Relaxed structures from a DFT study of the reaction Si-H + HBr → Si-Br + H2 of one molecule with one Si-H bond in hydrogenated amorphous silicon nitride (SiN:H) with 20% H (modelled as Si44N62H26)

They can include metastable forms, forms that only their symmetry keeps from distorting, and reference structures, such as a clean host or a free molecule. Many lattices were held, and may come from another functional. Learned potentials proposed many of the starting structures, and made any amorphous part.

A cell of the film with the gas or its products, at a minimum along the reaction's path (1 Br, 27 H, 62 N and 44 Si atoms), relaxed in r2SCAN+rVV10:
134
Lattice="11.0636 -0.2972 -0.3035 -0.2843 11.68 0.162 -0.305 0.1654 11.3436" pbc="T T T"
N 9.369 0.923 0.195
Si 2.949 8.097 0.406
N 4.63 8.724 0.412
N 6.34 4.743 0.617
N 1.051 0.403 0.735
N 6.49 0.113 0.84
N 1.419 5.239 0.755
Si 4.89 1.002 0.947
N 10.416 3.426 1.016
Si 0.989 3.622 1.02
Si 1.758 10.704 1.042
H 9.948 4.319 1.108
Si 6.794 3.1 1.158
H 5.597 5.144 1.196
Si 10.539 8.122 1.257
Si 9.613 2.035 1.501
H 9.185 8.658 1.455
N 3.357 11.521 1.5
H 7.105 9.102 1.701
H 9.012 10.569 1.863
N 2.376 7.458 2.002
N 0.583 9.683 2.024
N 5.529 2.281 2.085
N 1.969 2.714 2.148
N 10.665 6.638 2.124
Si 4.968 8.758 2.145
N 8.2 2.752 2.159
Si 1.177 6.184 2.187
Si 1.223 1.16 2.328
N 6.486 9.412 2.465
Si 6.824 11.107 2.505
N 8.487 11.121 2.54
N 10.721 1.224 2.611
H 7.734 5.393 2.567
H 4.989 7.348 2.613
H 3.793 4.286 3.229
N 3.737 9.498 3.214
Si 3.299 11.2 3.183
N 8.412 5.218 3.313
H 7.855 8.191 3.304
Si 9.851 0.096 3.52
Si 2.446 3.717 3.465
N 1.308 5.051 3.538
Si 9.535 6.495 3.476
N 1.621 11.555 3.515
Si 2.675 8.172 3.601
Si 5.865 1.739 3.731
Si 8.502 3.548 3.741
Si 0.629 10.14 3.668
N 6.778 0.247 3.814
N 8.717 7.95 3.806
N 4.308 0.753 3.874
N 10.321 10.34 4.182
H 3.291 7.143 4.454
N 1.273 8.762 4.472
N 7.25 2.786 4.622
N 10.063 3.458 4.616
N 10.587 6.226 4.8
Si 9.171 9.217 4.848
N 2.402 2.751 4.9
N 9.252 0.777 4.979
Si 0.257 5.004 4.959
Si 3.607 1.536 5.16
Si 7.71 -0.018 5.268
H 4.911 3.491 5.309
H 6.945 9.388 5.346
N 5.057 2.479 5.4
N 7.769 9.982 5.459
Si 0.343 7.912 5.694
Si 10.009 2.141 5.775
Br 5.828 6.23 5.874
N 10.166 8.592 6.093
Si 6.647 2.355 6.198
N 1.298 4.837 6.341
Si 1.869 3.242 6.474
H -0.068 11.536 6.508
N 3.323 0.63 6.578
N 6.886 0.625 6.682
H 4.632 6.247 6.739
H 2.606 11.39 6.72
N 0.501 2.28 6.903
H 9.058 2.446 6.878
N 1.419 7.506 6.92
H 1.854 9.991 6.887
H 6.837 3.294 7.304
N 3.301 3.176 7.5
Si 10.186 9.555 7.519
N -0.219 11.42 7.51
Si 1.593 5.973 7.587
H 7.898 9.123 7.693
Si 1.731 8.893 7.857
Si 3.559 1.499 8.017
N 3.322 5.984 8.053
Si 0.58 1.139 8.216
N 8.638 9.504 8.276
H 4.788 9.714 8.253
Si 6.353 0.056 8.357
Si 3.733 4.417 8.621
N 5.191 1.378 8.681
N 3.208 8.71 8.669
H 9.544 1.083 8.785
N 0.344 9.164 8.827
N 5.464 10.091 8.92
N 2.157 1.331 9.053
N 0.716 5.761 9.078
H -0.153 6.291 9.108
N 10.499 1.11 9.156
N 5.31 4.244 9.284
Si 3.685 7.172 9.275
H 3.203 9.436 9.398
N 7.628 0.024 9.562
N 5.325 7.146 9.826
Si 8.251 10.15 9.806
Si 5.369 2.611 9.938
H 7.485 5.656 9.913
N 2.705 4.22 9.958
Si 2.413 2.543 10.344
H 0.164 2.908 10.257
Si 6.057 5.532 10.264
Si 5.568 8.88 10.356
Si 1.726 5.54 10.497
Si 0.067 9.411 10.46
N 9.865 10.351 10.479
N 2.663 6.966 10.642
Si 10.431 0.351 10.735
H 10.586 6.831 10.777
N 7.214 9.13 10.788
N 6.757 2.501 10.917
N 4.007 2.132 10.965
N 0.878 2.882 10.992
N 10.399 7.81 10.957
Si 7.422 0.895 11.059
H 7.711 8.312 11.143
N 1.676 9.677 11.169

A cell of the film with the gas or its products, at a minimum along the reaction's path (1 Br, 27 H, 62 N and 44 Si atoms), relaxed in r2SCAN+rVV10:
134
Lattice="11.0636 -0.2972 -0.3035 -0.2843 11.68 0.162 -0.305 0.1654 11.3436" pbc="T T T"
N 9.349 0.952 0.091
Si 2.918 8.064 0.316
N 4.607 8.698 0.32
N 6.25 4.707 0.504
N 6.466 0.106 0.743
N 1.042 0.379 0.654
H 9.915 4.242 0.734
N 1.417 5.19 0.667
Si 4.857 0.985 0.857
Si 0.979 3.586 0.951
Si 1.753 10.686 0.955
Si 6.751 3.076 1.065
N 10.434 3.437 1.067
H 5.495 5.102 1.072
H 7.37 6.563 1.08
Si 10.579 8.086 1.173
H 7.688 7.194 1.331
H 9.219 8.637 1.304
Si 9.593 2.031 1.426
N 3.344 11.493 1.422
H 7.066 9.114 1.588
H 8.989 10.569 1.746
N 2.354 7.423 1.917
N 0.6 9.657 1.942
N 5.49 2.264 1.996
N 10.638 6.609 2.049
N 1.958 2.678 2.064
N 8.162 2.747 2.057
Si 1.143 6.146 2.085
Si 4.944 8.742 2.051
Si 1.203 1.131 2.249
N 6.458 9.407 2.367
Si 6.8 11.1 2.404
N 8.464 11.113 2.429
N 10.701 1.201 2.522
H 4.978 7.333 2.526
H 7.538 5.452 2.738
H 3.778 4.256 3.141
N 3.714 9.469 3.128
Si 3.281 11.172 3.104
H 7.838 8.192 3.196
N 8.345 5.212 3.311
Si 9.825 0.073 3.422
Si 2.425 3.696 3.377
Si 9.501 6.472 3.391
N 1.604 11.535 3.444
N 1.301 5.035 3.458
Si 2.652 8.139 3.513
Si 5.834 1.717 3.64
Si 8.472 3.533 3.649
Si 0.617 10.117 3.587
N 6.755 0.231 3.716
N 8.693 7.94 3.703
N 4.288 0.728 3.792
N 10.296 10.317 4.08
H 3.287 7.125 4.376
N 1.254 8.735 4.389
N 7.212 2.769 4.526
N 10.039 3.437 4.507
N 10.56 6.207 4.712
N 2.377 2.73 4.808
Si 9.146 9.199 4.752
N 9.222 0.759 4.878
Si 0.233 4.987 4.867
Si 3.575 1.51 5.074
Si 7.684 -0.031 5.172
H 4.859 3.463 5.219
H 6.911 9.392 5.188
N 5.023 2.458 5.317
N 7.739 9.966 5.356
Si 0.313 7.89 5.606
Si 9.98 2.127 5.67
N 10.134 8.575 6
Si 6.617 2.337 6.104
N 1.26 4.817 6.259
Si 1.833 3.224 6.377
H -0.094 11.518 6.391
N 3.289 0.6 6.487
N 6.855 0.611 6.588
H 2.565 11.362 6.627
N 0.468 2.259 6.792
H 9.025 2.434 6.769
N 1.38 7.491 6.839
H 1.832 9.97 6.793
H 6.803 3.289 7.203
N 3.258 3.144 7.403
Si 10.159 9.548 7.42
N -0.249 11.405 7.393
Si 1.556 5.959 7.506
H 7.87 9.121 7.609
Si 1.702 8.877 7.769
Si 3.513 1.473 7.924
N 3.27 5.957 7.971
Si 0.537 1.122 8.106
N 8.614 9.504 8.185
H 4.713 9.73 8.187
Si 6.316 0.047 8.267
Si 3.653 4.396 8.52
N 5.145 1.359 8.59
N 3.173 8.692 8.592
H 9.5 1.022 8.664
N 0.314 9.168 8.735
N 5.422 10.084 8.832
N 10.453 1.103 9.029
N 2.109 1.299 8.957
N 0.658 5.785 8.996
H -0.093 6.47 9.059
N 5.227 4.222 9.201
Si 3.652 7.14 9.165
H 3.138 9.394 9.345
N 7.599 0.032 9.461
Br 8.123 5.544 9.605
N 5.303 7.119 9.729
Si 8.237 10.172 9.71
N 2.596 4.176 9.841
Si 5.305 2.584 9.852
H 0.165 3.081 10.145
Si 5.943 5.499 10.171
Si 2.343 2.505 10.252
Si 5.538 8.877 10.262
Si 1.676 5.544 10.402
Si 0.061 9.431 10.372
N 9.848 10.374 10.377
H 9.893 7.119 10.518
Si 10.432 0.394 10.63
N 2.662 6.933 10.558
N 7.186 9.152 10.679
N 6.698 2.486 10.822
N 3.945 2.109 10.879
N 0.787 2.816 10.914
Si 7.399 0.898 10.961
H 7.669 8.343 11.065
N 1.67 9.671 11.077
N -0.473 8.052 11.204

A cell of the film after the reaction, with the volatile product taken out (1 Br, 25 H, 62 N and 44 Si atoms), relaxed in r2SCAN+rVV10:
132
Lattice="11.0636 -0.2972 -0.3035 -0.2843 11.68 0.162 -0.305 0.1654 11.3436" pbc="T T T"
N 9.345 0.948 0.096
Si 2.914 8.067 0.318
N 4.602 8.701 0.322
N 6.298 4.737 0.52
N 6.463 0.106 0.749
N 1.035 0.381 0.657
H 9.914 4.242 0.737
N 1.416 5.189 0.668
Si 4.855 0.988 0.86
Si 0.979 3.585 0.951
Si 1.745 10.688 0.96
Si 6.754 3.084 1.067
N 10.432 3.433 1.062
H 5.59 5.176 1.115
Si 10.568 8.078 1.165
H 9.19 8.589 1.29
Si 9.592 2.03 1.428
N 3.34 11.496 1.422
H 7.075 9.091 1.607
H 8.99 10.562 1.753
N 2.352 7.425 1.918
N 0.577 9.657 1.94
N 5.49 2.27 1.996
N 10.642 6.607 2.044
N 1.955 2.678 2.067
N 8.16 2.743 2.059
Si 1.144 6.145 2.085
Si 4.94 8.74 2.052
Si 1.199 1.131 2.25
N 6.456 9.4 2.372
Si 6.798 11.095 2.406
N 8.463 11.105 2.436
N 10.697 1.201 2.526
H 7.682 5.398 2.493
H 4.977 7.328 2.521
H 3.775 4.256 3.144
N 3.71 9.469 3.128
Si 3.278 11.173 3.103
N 8.359 5.215 3.237
H 7.845 8.187 3.185
Si 9.822 0.074 3.427
Si 2.422 3.696 3.38
Si 9.506 6.475 3.382
N 1.6 11.53 3.438
N 1.297 5.034 3.459
Si 2.647 8.14 3.514
Si 5.834 1.722 3.639
Si 8.469 3.543 3.641
Si 0.608 10.115 3.586
N 6.753 0.233 3.717
N 8.699 7.943 3.697
N 4.285 0.73 3.791
N 10.295 10.322 4.09
H 3.282 7.126 4.378
N 1.246 8.733 4.387
N 7.211 2.779 4.525
N 10.028 3.445 4.515
N 10.552 6.206 4.712
N 2.376 2.729 4.812
Si 9.143 9.2 4.753
N 9.217 0.762 4.881
Si 0.229 4.988 4.868
Si 3.575 1.51 5.075
Si 7.68 -0.031 5.175
H 4.857 3.463 5.221
H 6.909 9.392 5.191
N 5.024 2.457 5.317
N 7.736 9.966 5.359
Si 0.307 7.889 5.608
Si 9.973 2.13 5.674
N 10.128 8.574 6.003
Si 6.617 2.339 6.105
N 1.258 4.818 6.259
Si 1.832 3.225 6.381
H -0.108 11.519 6.395
N 3.291 0.601 6.49
N 6.855 0.612 6.592
H 2.561 11.366 6.631
N 0.465 2.262 6.796
H 9.02 2.436 6.774
N 1.377 7.491 6.839
H 1.827 9.972 6.791
H 6.8 3.29 7.206
N 3.261 3.148 7.406
Si 10.153 9.547 7.425
N -0.259 11.406 7.397
Si 1.557 5.959 7.506
H 7.866 9.11 7.619
Si 1.7 8.879 7.767
Si 3.514 1.476 7.926
N 3.271 5.96 7.972
Si 0.534 1.123 8.109
N 8.609 9.494 8.195
H 4.72 9.723 8.19
Si 6.316 0.046 8.272
Si 3.657 4.401 8.525
N 5.147 1.362 8.594
N 3.171 8.694 8.591
H 9.498 1.008 8.666
N 0.313 9.171 8.736
N 5.424 10.082 8.838
N 10.45 1.1 9.034
N 2.109 1.301 8.957
N 0.659 5.784 8.995
H -0.095 6.466 9.056
N 5.23 4.23 9.216
Si 3.65 7.143 9.167
H 3.137 9.398 9.342
N 7.596 0.025 9.471
Br 8.127 5.564 9.579
N 5.3 7.123 9.735
Si 8.231 10.16 9.721
N 2.598 4.179 9.842
Si 5.306 2.588 9.855
H 0.164 3.079 10.147
Si 5.956 5.511 10.183
Si 2.344 2.508 10.251
Si 5.532 8.875 10.27
Si 1.675 5.545 10.402
Si 0.061 9.43 10.373
N 9.843 10.368 10.383
H 9.898 7.115 10.506
Si 10.425 0.388 10.633
N 2.657 6.937 10.558
N 7.179 9.139 10.698
N 6.697 2.489 10.828
N 3.945 2.112 10.88
N 0.79 2.816 10.914
Si 7.395 0.897 10.968
H 7.66 8.334 11.1
N 1.665 9.674 11.082
N -0.47 8.046 11.199

A cell of the film after the reaction, with the volatile product taken out (1 Br, 25 H, 62 N and 44 Si atoms), relaxed in r2SCAN+rVV10:
132
Lattice="11.0636 -0.2972 -0.3035 -0.2843 11.68 0.162 -0.305 0.1654 11.3436" pbc="T T T"
N 9.341 0.944 0.097
Si 2.911 8.067 0.318
N 4.599 8.703 0.322
N 6.309 4.739 0.518
N 1.029 0.379 0.657
H 9.91 4.237 0.723
N 1.414 5.191 0.669
N 6.458 0.106 0.75
Si 4.851 0.99 0.861
Si 0.977 3.587 0.95
Si 1.741 10.688 0.96
Si 6.754 3.083 1.067
N 10.428 3.432 1.056
H 5.612 5.189 1.119
Si 10.566 8.079 1.167
H 9.188 8.589 1.289
Si 9.59 2.029 1.426
N 3.335 11.498 1.421
H 7.075 9.09 1.619
H 8.985 10.557 1.757
N 2.35 7.426 1.919
N 0.575 9.657 1.941
N 5.488 2.272 1.996
N 10.64 6.609 2.047
N 1.951 2.679 2.068
N 8.159 2.74 2.06
Si 1.142 6.145 2.086
Si 4.936 8.742 2.053
Si 1.195 1.132 2.25
N 6.451 9.402 2.377
Si 6.794 11.097 2.409
N 8.459 11.105 2.438
N 10.694 1.202 2.527
H 7.714 5.379 2.458
H 4.973 7.33 2.52
H 3.772 4.256 3.144
N 3.706 9.471 3.128
Si 3.274 11.174 3.103
N 8.363 5.211 3.231
H 7.837 8.178 3.194
Si 9.819 0.074 3.427
Si 2.419 3.696 3.381
Si 9.505 6.474 3.384
N 1.595 11.53 3.438
N 1.295 5.035 3.461
Si 2.644 8.141 3.515
Si 5.831 1.723 3.64
Si 8.471 3.54 3.642
Si 0.605 10.115 3.586
N 6.751 0.235 3.719
N 8.694 7.939 3.701
N 4.282 0.731 3.79
N 10.291 10.32 4.088
H 3.281 7.128 4.379
N 1.244 8.734 4.388
N 7.214 2.779 4.527
N 10.028 3.444 4.519
N 10.549 6.206 4.716
N 2.373 2.73 4.813
Si 9.139 9.2 4.754
N 9.217 0.761 4.883
Si 0.227 4.987 4.87
Si 3.573 1.512 5.075
Si 7.679 -0.03 5.176
H 4.861 3.465 5.21
H 6.904 9.394 5.188
N 5.024 2.459 5.31
N 7.732 9.966 5.36
Si 0.304 7.89 5.609
Si 9.973 2.129 5.677
N 10.126 8.575 6.003
Si 6.618 2.342 6.104
N 1.257 4.819 6.261
Si 1.831 3.226 6.382
H -0.103 11.518 6.399
N 3.291 0.603 6.489
N 6.853 0.614 6.593
H 2.58 11.36 6.629
N 0.464 2.262 6.799
H 9.019 2.432 6.778
N 1.376 7.492 6.839
H 1.825 9.974 6.796
H 6.795 3.292 7.205
N 3.263 3.148 7.405
Si 10.151 9.547 7.426
N -0.26 11.406 7.401
Si 1.557 5.96 7.507
H 7.863 9.112 7.615
Si 1.698 8.879 7.769
Si 3.514 1.477 7.927
N 3.272 5.962 7.97
Si 0.535 1.123 8.111
N 8.606 9.495 8.194
H 4.721 9.722 8.188
Si 6.315 0.047 8.272
Si 3.658 4.402 8.524
N 5.146 1.362 8.595
N 3.17 8.694 8.592
H 9.498 1.019 8.67
N 0.309 9.168 8.737
N 5.423 10.082 8.836
N 10.451 1.099 9.039
N 2.109 1.302 8.958
N 0.659 5.789 8.996
H -0.088 6.48 9.059
N 5.23 4.23 9.216
Si 3.649 7.143 9.168
H 3.137 9.399 9.342
N 7.593 0.024 9.471
Br 8.127 5.568 9.563
N 5.3 7.123 9.736
Si 8.226 10.159 9.72
N 2.599 4.181 9.839
Si 5.305 2.589 9.855
H 0.154 3.046 10.151
Si 5.959 5.511 10.179
Si 2.345 2.511 10.25
Si 5.53 8.876 10.27
Si 1.674 5.545 10.403
Si 0.058 9.427 10.374
N 9.838 10.364 10.383
H 9.894 7.113 10.509
Si 10.418 0.38 10.636
N 2.656 6.937 10.559
N 7.176 9.14 10.699
N 6.697 2.489 10.828
N 3.944 2.115 10.881
N 0.796 2.821 10.916
Si 7.391 0.896 10.969
H 7.659 8.339 11.105
N 1.662 9.673 11.082
N -0.473 8.044 11.201

A cell of the film after the gas was taken out (26 H, 62 N and 44 Si atoms), relaxed in r2SCAN+rVV10:
132
Lattice="11.0636 -0.2972 -0.3035 -0.2843 11.68 0.162 -0.305 0.1654 11.3436" pbc="T T T"
N 9.372 0.927 0.193
Si 2.954 8.09 0.408
N 4.632 8.723 0.415
N 6.335 4.743 0.62
N 1.055 0.397 0.739
N 6.495 0.115 0.839
N 1.426 5.236 0.757
Si 4.892 0.999 0.945
N 10.419 3.43 1.02
Si 0.991 3.621 1.021
Si 1.762 10.698 1.043
H 9.954 4.323 1.116
Si 6.793 3.1 1.157
H 5.585 5.136 1.195
Si 10.544 8.12 1.256
Si 9.616 2.036 1.5
H 9.191 8.658 1.454
N 3.362 11.516 1.501
H 7.105 9.108 1.698
H 9.015 10.572 1.86
N 2.387 7.452 2.011
N 0.591 9.677 2.027
N 5.528 2.279 2.084
N 1.972 2.712 2.15
N 10.671 6.637 2.124
Si 4.971 8.761 2.144
N 8.2 2.748 2.158
Si 1.182 6.18 2.189
Si 1.225 1.157 2.328
H 7.758 5.383 2.535
N 6.488 9.417 2.465
Si 6.828 11.112 2.502
N 8.491 11.122 2.539
N 10.725 1.224 2.61
H 5.001 7.352 2.618
H 3.792 4.282 3.239
N 3.742 9.497 3.219
Si 3.302 11.197 3.184
N 8.418 5.216 3.3
H 7.868 8.195 3.287
Si 9.855 0.096 3.518
Si 2.442 3.712 3.469
N 1.308 5.048 3.542
Si 9.539 6.494 3.472
N 1.624 11.552 3.518
Si 2.682 8.169 3.608
Si 5.861 1.738 3.728
Si 8.503 3.548 3.737
Si 0.635 10.136 3.671
N 6.78 0.25 3.812
N 8.719 7.95 3.804
N 4.309 0.752 3.875
N 10.325 10.34 4.18
H 3.314 7.151 4.47
N 1.278 8.756 4.477
N 7.241 2.797 4.62
N 10.06 3.458 4.617
N 10.584 6.226 4.801
Si 9.173 9.218 4.845
N 2.4 2.747 4.904
N 9.253 0.779 4.976
Si 0.255 5.005 4.964
Si 3.601 1.527 5.163
Si 7.713 -0.014 5.265
H 4.884 3.478 5.313
H 6.936 9.415 5.259
N 5.051 2.472 5.407
N 7.764 9.981 5.449
Si 0.341 7.91 5.699
Si 10.01 2.142 5.777
N 10.162 8.595 6.093
Si 6.645 2.353 6.196
N 1.291 4.838 6.346
Si 1.867 3.245 6.478
H -0.056 11.538 6.5
N 3.322 0.624 6.582
N 6.889 0.628 6.681
H 2.59 11.39 6.731
N 0.5 2.282 6.904
H 9.054 2.442 6.876
N 1.407 7.504 6.93
H 1.851 9.985 6.883
H 6.831 3.306 7.293
N 3.297 3.177 7.502
Si 10.188 9.563 7.517
N -0.212 11.423 7.501
Si 1.595 5.972 7.598
H 7.893 9.183 7.669
Si 1.729 8.892 7.86
Si 3.558 1.501 8.018
N 3.3 5.979 8.071
Si 0.582 1.138 8.214
N 8.637 9.527 8.269
H 4.757 9.735 8.273
Si 6.351 0.059 8.36
Si 3.726 4.426 8.62
N 5.193 1.384 8.676
N 3.201 8.714 8.678
H 9.544 1.066 8.781
N 0.342 9.174 8.828
N 5.457 10.098 8.923
N 2.157 1.327 9.054
N 0.711 5.75 9.086
H -0.182 6.238 9.121
N 10.499 1.103 9.152
N 5.307 4.248 9.284
Si 3.682 7.166 9.261
H 3.176 9.425 9.422
N 7.629 0.028 9.561
N 5.324 7.148 9.822
Si 8.253 10.155 9.807
Si 5.367 2.615 9.937
H 7.481 5.655 9.921
N 2.707 4.208 9.969
Si 2.412 2.537 10.348
H 0.169 2.926 10.254
Si 6.05 5.534 10.266
Si 5.566 8.879 10.353
Si 1.733 5.538 10.496
Si 0.067 9.411 10.462
N 9.865 10.35 10.487
N 2.67 6.964 10.644
Si 10.437 0.353 10.735
N 7.214 9.132 10.783
N 6.757 2.504 10.915
N 4.008 2.124 10.964
N 0.872 2.869 10.997
N 10.401 7.808 10.956
Si 7.425 0.9 11.057
H -0.461 7.13 11.08
H 7.712 8.313 11.134
N 1.679 9.672 11.171

A cell of the film with the gas or its products, at a minimum along the reaction's path (1 Br, 27 H, 62 N and 44 Si atoms), relaxed in r2SCAN+rVV10:
134
Lattice="11.0568 -0.1076 -0.2274 -0.1073 10.9765 0.3192 -0.229 0.3193 11.3428" pbc="T T T"
Si 3.011 9.105 0.352
H 2.884 6.761 0.494
N 1.8 1.2 0.553
N 5.515 1.52 0.773
N 3.539 7.489 0.796
N 4.344 10.062 0.783
N 8.586 0.916 1.042
Si 4.682 2.999 0.971
N 6.04 4.11 1.026
N 8.822 4.016 1.082
Si 0.689 10.838 1.223
H 1.246 4.452 1.272
N 0.715 3.592 1.427
N 1.777 9.522 1.501
Si 6.93 0.967 1.593
Si 1.878 2.353 1.803
H 10.102 8.79 1.822
N 3.355 3.209 2.028
Si 10.296 3.914 1.956
Si 7.403 3.722 2.091
N 10.718 8.029 2.092
N 10.925 0.128 2.15
H 6.562 6.434 2.299
N 6.55 10.34 2.337
H 5.05 5.23 2.369
Si 9.513 1.047 2.527
Si 3.827 7.166 2.518
H 7.302 9.689 2.518
Si 4.895 9.987 2.453
N 10.621 5.354 2.792
Si 1.256 8.58 2.814
N 7.027 2.138 2.855
N 4.252 5.56 2.924
N 9.893 2.68 3.101
N 2.252 7.24 3.121
N 4.452 0.225 3.219
Si 10.116 6.932 3.199
N 4.857 8.407 3.211
N 1.94 1.472 3.294
Si 3.412 4.177 3.485
N 7.814 4.587 3.531
Si 7.207 6.175 3.599
N 8.524 7.3 3.663
Si 0.907 0.186 3.767
N 8.742 0.366 3.945
Si 3.472 1.372 4.034
H 2.23 7.011 4.11
N 1.244 9.499 4.287
H 5.019 11.012 4.304
Si 7.369 1.417 4.434
Si 9.092 3.603 4.353
N 1.921 4.499 4.38
N 4.211 2.974 4.497
Si 0.422 5.336 4.517
Si 5.604 8.24 4.828
N 6.093 6.593 4.918
N 0.21 7.022 4.881
H 1.87 3.725 5.051
N 10.273 4.459 5.287
Si 8.507 7.964 5.263
N 0.29 0.449 5.391
N 8.158 2.609 5.369
N 7.108 8.989 5.383
N 3.129 0.62 5.543
N 6.143 0.599 5.533
N 9.88 8.963 5.496
Si 9.62 10.672 5.545
Si 0.485 8.58 5.623
H 3.579 8.93 5.78
Si 4.692 3.688 6.034
N 4.561 8.82 6.046
H 3.769 4.822 6.123
N 8.367 6.509 6.242
N 6.257 4.349 6.439
Si 4.563 0.857 6.5
Si 6.69 6.053 6.487
Si 9.613 5.38 6.604
Si 7.01 10.256 6.55
Si 1.59 10.966 6.686
Si 7.55 3.28 6.818
N 8.607 10.834 6.916
N 1.42 9.163 7.073
N 4.472 2.427 7.213
N 8.714 4.286 7.565
H 0.727 5.75 7.643
N -0.185 6.191 7.724
H 10.05 1.695 7.827
N 7.36 1.929 7.835
H 3.849 5.548 7.799
Si 4.726 9.172 7.751
N 1.653 0.749 7.888
Si 8.793 0.926 7.91
N 6.164 6.784 8.017
N 6.409 9.699 8.054
N 4.025 10.7 8.051
H 9.284 3.743 8.205
H 0.754 1.02 8.268
H 9.064 8.327 8.391
N 3.669 8.028 8.534
Si 4.519 6.541 8.633
Si 1.982 8.576 8.737
Si 4.187 2.837 8.878
H 3.214 3.922 8.899
N 8.964 7.475 8.946
Si 10.438 6.606 9.077
Br 0.997 3.491 9.198
Si 2.825 11.193 9.189
Si 6.848 2.247 9.432
H 10.684 3.182 9.358
Si 7.329 7.136 9.376
N 5.645 3.458 9.586
N 0.834 7.606 9.652
Si 6.964 10.198 9.674
N 3.646 1.447 9.804
N 8.541 11.117 9.778
N 6.247 0.618 10.013
N 2.325 9.783 10.04
N 8.27 2.893 10.182
N 4.61 5.986 10.249
N 10.073 5.378 10.265
N 7.34 5.642 10.293
N 6.805 8.583 10.313
Si 5.838 4.879 10.642
H 0.783 8.025 10.583
Si 8.61 4.574 10.729
Si 8.945 1.387 10.772
H 10.379 1.667 10.821
Si 4.787 0.756 10.916
H -0.149 5.045 10.873
H 1.615 1.891 10.95
H 4.362 6.696 10.954
H 3.748 3.623 11.065
H 6.844 8.437 11.322
H 10.606 10.569 11.284

A cell of the film with the gas or its products, at a minimum along the reaction's path (1 Br, 27 H, 62 N and 44 Si atoms), relaxed in r2SCAN+rVV10:
134
Lattice="11.0568 -0.1076 -0.2274 -0.1073 10.9765 0.3192 -0.229 0.3193 11.3428" pbc="T T T"
Si 2.995 9.091 0.393
H 2.897 6.743 0.53
N 1.765 1.231 0.57
N 5.488 1.524 0.814
N 3.527 7.486 0.847
N 4.321 10.055 0.836
Si 4.654 3.003 1.009
N 8.542 0.909 1.104
N 8.799 4.019 1.121
N 6.012 4.112 1.063
Si 0.662 10.862 1.243
H 1.202 4.462 1.263
N 0.69 3.6 1.459
N 1.748 9.539 1.518
Si 6.893 0.977 1.655
Si 1.855 2.369 1.837
H 10.085 8.811 1.844
Si 10.274 3.927 1.985
N 3.33 3.224 2.063
Si 7.375 3.735 2.128
N 10.696 8.044 2.107
N 10.903 0.144 2.18
H 6.534 6.454 2.324
H 5.035 5.241 2.424
N 6.519 10.353 2.411
H 7.274 9.689 2.524
Si 4.867 9.993 2.505
Si 9.491 1.062 2.569
Si 3.806 7.17 2.567
N 10.583 5.373 2.814
Si 1.233 8.593 2.833
N 6.991 2.158 2.906
N 4.235 5.569 2.976
N 9.868 2.697 3.139
Si 10.084 6.953 3.214
N 2.224 7.252 3.151
N 4.434 0.242 3.265
N 1.924 1.472 3.321
N 4.83 8.415 3.254
Si 3.374 4.192 3.515
N 7.786 4.613 3.558
Si 7.187 6.204 3.623
N 8.497 7.341 3.669
Si 0.889 0.193 3.796
N 8.732 0.402 4.003
Si 3.447 1.381 4.082
H 2.189 7.025 4.14
N 1.223 9.507 4.309
H 5.004 11.031 4.347
Si 9.053 3.624 4.382
N 1.877 4.527 4.374
Si 7.347 1.444 4.482
N 4.151 2.988 4.544
Si 0.38 5.355 4.538
N 0.165 7.039 4.907
Si 5.601 8.264 4.857
N 6.093 6.624 4.95
H 1.844 3.776 5.069
N 10.227 4.48 5.312
Si 8.492 8.009 5.271
N 0.301 0.453 5.431
N 8.116 2.649 5.415
N 7.101 9.036 5.404
N 9.864 9.001 5.531
N 3.128 0.615 5.593
N 6.132 0.626 5.588
Si 0.461 8.589 5.644
Si 9.622 10.712 5.594
H 3.574 8.903 5.833
Si 4.611 3.712 6.079
N 4.565 8.83 6.076
H 3.673 4.835 6.164
N 8.363 6.571 6.252
N 6.173 4.376 6.439
Si 6.692 6.067 6.52
Si 4.56 0.874 6.553
Si 9.565 5.403 6.626
Si 7.016 10.285 6.589
Si 1.601 10.935 6.716
Si 7.464 3.325 6.844
H 1.307 3.373 6.757
H 1.988 3.083 6.861
N 8.613 10.908 6.97
N 1.414 9.126 7.093
N 4.399 2.449 7.269
N 8.54 4.42 7.585
H 0.718 5.606 7.641
N -0.178 6.07 7.769
Si 4.756 9.154 7.774
N 1.7 0.647 7.943
N 7.295 1.975 7.881
H 3.888 5.48 7.887
Si 8.712 0.977 7.979
Br 10.524 2.25 8.071
N 6.177 6.786 8.059
N 6.443 9.685 8.084
N 4.092 10.692 8.098
H 0.805 0.624 8.418
H 9.038 3.982 8.351
N 3.681 8.003 8.532
H 9.166 8.314 8.606
Si 4.535 6.525 8.676
Si 1.991 8.525 8.755
Si 4.053 2.844 8.941
H 2.929 3.794 8.999
N 9.016 7.402 9.041
Si 10.474 6.49 9.12
Si 2.879 11.126 9.228
Si 7.352 7.112 9.416
Si 6.737 2.258 9.478
N 5.534 3.481 9.612
N 0.864 7.521 9.671
Si 6.95 10.196 9.71
N 8.505 11.144 9.822
N 3.609 1.412 9.86
N 6.201 0.604 10.046
N 2.342 9.723 10.068
N 10.093 5.177 10.213
N 8.114 2.885 10.282
N 7.331 5.626 10.336
N 4.606 6.014 10.305
N 6.84 8.574 10.345
H 0.827 7.929 10.609
H -0.176 4.67 10.651
Si 5.813 4.883 10.684
Si 8.879 1.418 10.834
Si 8.577 4.524 10.766
H 10.299 1.744 10.917
Si 4.759 0.747 10.971
H 1.599 1.901 10.961
H 4.392 6.744 11
H 3.702 3.617 11.112
H 10.584 10.616 11.29
H 6.9 8.429 11.354
